Relaxed point defects in Ti2V2C3 (C2/m)

Each is one defect in a periodic cell, named by the atoms that it adds and removes. Nearby atoms may have rearranged, and its site needn't be the most stable one. Unless it was free, the lattice is the bulk crystal's, which may come from another functional.

One interstitial S atom (C30STi20V20), relaxed in r2SCAN with the lattice free:
71
Lattice="-3.82 -7.562 -5.039 3.82 -7.562 5.039 -10.0705 0 -0.0236" pbc="T T T"
C -3.823 -7.561 -5.034
Ti -10.301 -7.561 -4.597
C -11.703 -9.076 -3.798
C -6.612 -7.561 -3.761
C -11.703 -6.046 -3.798
V -7.851 -9.042 -3.286
V -2.858 -7.561 -3.28
V -7.851 -6.079 -3.286
S -9.464 -7.561 -2.541
V -11.073 -12.084 -1.793
V -6.045 -10.576 -1.802
V -11.076 -9.042 -1.797
V -5.999 -7.561 -1.779
V -11.076 -6.079 -1.797
V -6.045 -4.546 -1.802
V -11.073 -3.037 -1.793
C -7.273 -12.089 -1.327
C -2.234 -10.604 -1.302
C -7.225 -9.076 -1.284
C -2.244 -7.561 -1.297
C -7.225 -6.046 -1.284
C -2.234 -4.517 -1.302
C -7.273 -3.032 -1.327
Ti -8.727 -13.601 -0.699
Ti -3.667 -12.104 -0.652
Ti -3.66 -9.078 -0.673
Ti -3.66 -6.043 -0.673
Ti -3.667 -3.017 -0.652
Ti -8.727 -1.52 -0.699
Ti -8.692 -10.591 -0.637
Ti -8.692 -4.531 -0.637
Ti -8.626 -7.561 -0.485
C -5.039 -13.607 -0.073
C -5.039 -1.514 -0.073
C -0.005 -12.089 0.004
C -5.032 -10.595 -0.024
C -5.033 -7.561 -0.025
C -5.032 -4.527 -0.024
C -0.005 -3.033 0.004
C 0.002 -9.076 0.053
C 0.002 -6.045 0.053
Ti -6.415 -12.093 0.593
Ti -1.37 -10.579 0.632
Ti -1.37 -4.542 0.632
Ti -6.415 -3.029 0.593
Ti -1.376 -13.605 0.653
Ti -6.38 -9.082 0.656
Ti -1.376 -7.561 0.666
Ti -6.38 -6.039 0.656
Ti -1.376 -1.516 0.653
C -2.802 -12.079 1.282
C -7.835 -10.594 1.284
C -2.817 -9.079 1.261
C -2.817 -6.042 1.261
C -7.835 -4.527 1.284
C -2.802 -3.043 1.282
C -7.789 -7.561 1.367
V -4.034 -10.599 1.749
V -4.041 -7.561 1.719
V -4.034 -4.522 1.749
V 1.008 -12.108 1.783
V 1.023 -9.083 1.817
V 1.023 -6.039 1.817
V 1.008 -3.014 1.783
V -2.24 -9.083 3.202
V -2.24 -6.039 3.202
V -7.246 -7.561 3.276
C -3.498 -7.561 3.628
C 1.6 -9.079 3.758
C 1.6 -6.042 3.758
Ti 0.159 -7.561 4.354
